Relaxed structures: P63/mmc Hf(10-11) on F-43m ZnSe(110)

5 cells of Hf(10-11) on 4 of ZnSe(110), with [4-51-3] along [1-1-1]; the film is strained by +0.3% and −1.5% in the plane and +0.4% along its normal. The learned potential PET-MAD placed the film on the substrate, for up to three pairs of terminations. DFT then relaxed up to 6 Å on each side of the interface, with the rest of the substrate held and the rest of the film rigid, and the same atoms of each slab alone.

The strained slab of P63/mmc Hf(10-11) alone (Hf50), relaxed in r2SCAN+rVV10:
50
Lattice="7.9828 5.6447 0 -7.9828 5.6447 0 0 0 23.04" pbc="T T F"
Hf -4.416 3.568 6.534
Hf -1.223 3.568 6.534
Hf 1.97 3.568 6.534
Hf -2.82 9.213 6.534
Hf 0.373 9.213 6.534
Hf -6.013 6.118 6.934
Hf -2.82 6.118 6.934
Hf 0.374 6.117 6.934
Hf 3.567 6.117 6.934
Hf 6.76 6.117 6.934
Hf -2.82 2.32 8.863
Hf 0.373 2.32 8.863
Hf -4.417 7.965 8.863
Hf -1.223 7.965 8.863
Hf 1.97 7.965 8.863
Hf -4.416 4.906 9.28
Hf -1.223 4.906 9.28
Hf 1.97 4.906 9.28
Hf 5.163 4.906 9.28
Hf 0.373 10.551 9.28
Hf -1.223 0.979 11.318
Hf -6.013 6.624 11.318
Hf -2.82 6.624 11.318
Hf 0.373 6.624 11.318
Hf 3.566 6.624 11.318
Hf -2.82 3.583 11.723
Hf 0.373 3.583 11.723
Hf 3.566 3.583 11.723
Hf -1.223 9.228 11.723
Hf 1.97 9.228 11.723
Hf -4.418 5.357 13.739
Hf -1.224 5.357 13.739
Hf 1.969 5.357 13.739
Hf 5.162 5.357 13.739
Hf 0.372 11.002 13.739
Hf -1.214 2.312 14.219
Hf 1.979 2.312 14.219
Hf -2.811 7.957 14.219
Hf 0.382 7.957 14.219
Hf 3.575 7.957 14.219
Hf -2.815 4.177 16.108
Hf 0.378 4.177 16.108
Hf 3.571 4.177 16.108
Hf -1.219 9.822 16.108
Hf 1.974 9.822 16.108
Hf 0.38 1.077 16.482
Hf -4.41 6.722 16.482
Hf -1.217 6.722 16.482
Hf 1.976 6.722 16.482
Hf 5.169 6.722 16.482
